Relaxed surfaces of AlCdSnGaAs4 (I-4)

Miller indices refer to the conventional cell with roughly a = 5.9 Å, c = 11.7 Å. A slab's termination, or an adsorbate's site, needn't be the most stable one. Unless it was free, the lattice is the bulk crystal's, which may come from another functional.

A (110) slab (3 Al, 12 As, 3 Cd, 3 Ga and 3 Sn atoms), relaxed in r2SCAN with the first 8 atoms held:
24
Lattice="7.1846 0 0 -2.3606 6.7857 0 0 0 24.9846" pbc="T T F"
As 1.175 4.154 11.353
Sn 3.592 0 11.454
Ga -1.18 3.393 11.454
As 6.059 0.918 11.556
As 4.858 4.332 13.44
Al 0 0 13.536
Cd 2.412 3.393 13.536
As 2.328 0.774 13.632
As 5.996 0.74 6.831
As 1.395 4.226 7.161
Sn -0.933 3.136 7.741
Ga 1.583 6.623 7.771
Cd 7.093 0.096 9.259
As 2.417 0.944 9.274
Al 2.384 3.414 9.323
As 4.706 4.238 9.48
As 5.93 0.76 15.494
Ga 3.558 0.05 15.724
Sn 6 3.382 15.662
As 1.265 4.342 15.72
Al 2.761 3.115 17.183
Cd -2.001 6.574 17.312
As 2.67 0.826 17.84
As 4.869 4.038 17.891

A (100) slab (4 Al, 16 As, 4 Cd, 4 Ga and 4 Sn atoms), relaxed in r2SCAN:
32
Lattice="5.8872 0 0 0 11.7114 0 0 0 26.1467" pbc="T T F"
As 2.176 0.93 7.209
As 3.986 10.893 7.313
Al 0.125 0.132 8.6
Sn 3.248 2.962 8.645
Cd 5.177 5.059 8.872
Ga 3.24 9.389 9.042
As 4.248 7.344 10.021
As 1.263 10.233 10.061
As 4.73 1.467 10.215
As 1.487 4.335 10.173
Al 2.858 5.887 11.525
Cd 2.988 11.699 11.506
Ga 0.077 2.962 11.654
Sn 5.83 8.697 11.682
As 4.412 4.437 12.897
As 1.377 1.399 13.053
As 1.566 7.255 13.093
As 4.419 10.293 13.25
Sn 3.001 2.841 14.464
Ga 2.867 8.818 14.493
Al 0.086 0.031 14.622
Cd 5.842 5.843 14.64
As 4.101 7.323 15.931
As 1.456 10.191 15.974
As 4.582 1.489 16.126
As 1.681 4.377 16.085
Ga 5.591 3.533 17.104
Cd 3.654 10.914 17.275
Al 2.819 5.988 17.547
Sn 5.583 8.818 17.501
As 4.845 5.037 18.833
As 0.768 6.786 18.938

A (102) slab (5 Al, 20 As, 5 Cd, 5 Ga and 5 Sn atoms), relaxed in r2SCAN with the first 8 atoms held:
40
Lattice="5.8872 0 0 0 16.607 0 0 0 22.8803" pbc="T T F"
As 1.468 6.293 11.342
As 1.611 2.024 11.417
Sn 0 4.107 11.43
Al 0 8.259 11.43
As 1.332 10.322 11.422
Ga 0 12.411 11.43
Cd 0 16.562 11.43
As 1.476 14.398 11.539
As 1.438 10.485 6.842
As 1.673 1.885 7.131
As 1.869 6.309 7.064
As 1.543 14.503 7.139
Cd 0.47 4.147 7.65
Sn 0.406 8.303 7.733
Al 0.377 12.456 7.759
Ga 0.416 16.592 7.833
Al 2.861 2.074 9.247
Cd 2.799 10.33 9.189
As 4.373 0.097 9.3
As 4.296 4.094 9.294
Ga 2.924 6.155 9.312
As 4.491 12.368 9.38
Sn 2.966 14.5 9.357
As 4.363 8.206 9.475
Ga 2.944 2.069 13.507
As 4.507 8.188 13.462
Sn 2.952 10.32 13.541
As 4.419 12.506 13.457
As 4.194 16.54 13.471
As 4.382 4.064 13.589
Al 2.883 14.426 13.584
Cd 2.771 6.188 13.697
Sn 0.362 16.595 15.008
Al 0.379 4.165 15.098
Ga 0.429 8.182 15.119
Cd 0.452 12.285 15.227
As 1.658 2.145 15.65
As 1.709 14.549 15.747
As 1.744 10.098 15.85
As 1.38 6.146 15.978

A (211) slab (4 Al, 16 As, 4 Cd, 4 Ga and 4 Sn atoms), relaxed in r2SCAN with the first 12 atoms held:
32
Lattice="7.1846 0 0 -0.0514 10.997 0 0 0 24.3946" pbc="T T F"
As 1.124 6.326 10.588
Ga 5.953 7.069 10.783
As 0.034 2.235 11.158
Cd 4.773 3.14 11.425
As 6.008 9.398 11.626
Sn 3.541 10.209 12.067
As 4.689 5.601 12.327
Al 2.361 6.281 12.709
As 3.536 1.609 13.157
Ga 1.18 2.352 13.352
As 2.394 8.515 13.727
Cd 7.133 9.421 13.994
As 6.814 3.106 7.347
As 6.141 0.733 7.845
Al 5.102 4.637 8.213
As 5.271 7.018 8.383
Ga 3.94 0.918 8.799
As 3.401 3.218 9.056
Cd 2.901 7.648 9.154
Sn 0.965 3.917 9.507
As 2.327 10.241 9.68
Al 7.181 0.077 10.055
As 1.094 4.716 14.13
Sn 5.822 5.519 14.728
As 7.15 0.961 14.926
Al 4.771 1.525 15.328
Ga 4.072 8.977 15.52
As 6.097 7.816 15.948
Cd 2.741 4.32 15.982
As 5.09 3.706 16.533
As 3.711 10.905 16.898
Sn 1.019 10.764 16.998
